Relaxed crystal structures

TlSnBr3 (Cmcm), relaxed in r2SCAN+rVV10:
{"group": "Cmcm", "cell": {"a": 4.324, "b": 13.751, "c": 11.066}, "sites": [["Tl", "4c", 0, 0.2494, 0.25], ["Sn", "4a", 0, 0, 0], ["Br", "4c", 0, 0.9294, 0.25], ["Br", "8f", 0, 0.6428, 0.0544]]}

TlSnCl3 (Pnma), relaxed in r2SCAN+rVV10:
{"group": "Pnma", "cell": {"a": 7.999, "b": 10.724, "c": 6.946}, "sites": [["Tl", "4c", 0.0909, 0.25, 0.958], ["Sn", "4b", 0, 0, 0.5], ["Cl", "4c", 0.4703, 0.25, 0.114], ["Cl", "8d", 0.3142, 0.0527, 0.6645]]}

TlSnCl5 (C2/m), relaxed in r2SCAN+rVV10:
{"group": "C2/m", "cell": {"a": 9.721, "b": 10.247, "c": 7.988, "beta": 107.65}, "sites": [["Tl", "4h", 0, 0.2617, 0.5], ["Sn", "4i", 0.1809, 0, 0.1883], ["Cl", "4i", 0.9046, 0, 0.1458], ["Cl", "4i", 0.2194, 0, 0.5029], ["Cl", "4i", 0.4295, 0, 0.2015], ["Cl", "8j", 0.1681, 0.2332, 0.187]]}

TlSn2Cl5 (I4/mcm), relaxed in r2SCAN+rVV10:
{"group": "I4/mcm", "cell": {"a": 7.959, "c": 13.709}, "sites": [["Tl", "4a", 0, 0, 0.25], ["Sn", "8h", 0.1744, 0.6744, 0], ["Cl", "4c", 0, 0, 0], ["Cl", "16l", 0.1652, 0.6652, 0.3636]]}

TlSnI3 (Pnma), relaxed in r2SCAN+rVV10:
{"group": "Pnma", "cell": {"a": 9.999, "b": 4.58, "c": 17.043}, "sites": [["Tl", "4c", 0.3772, 0.25, 0.69], ["Sn", "4c", 0.1788, 0.25, 0.4493], ["I", "4c", 0.335, 0.25, 0.2965], ["I", "4c", 0.156, 0.25, 0.0302], ["I", "4c", 0.0136, 0.25, 0.6187]]}
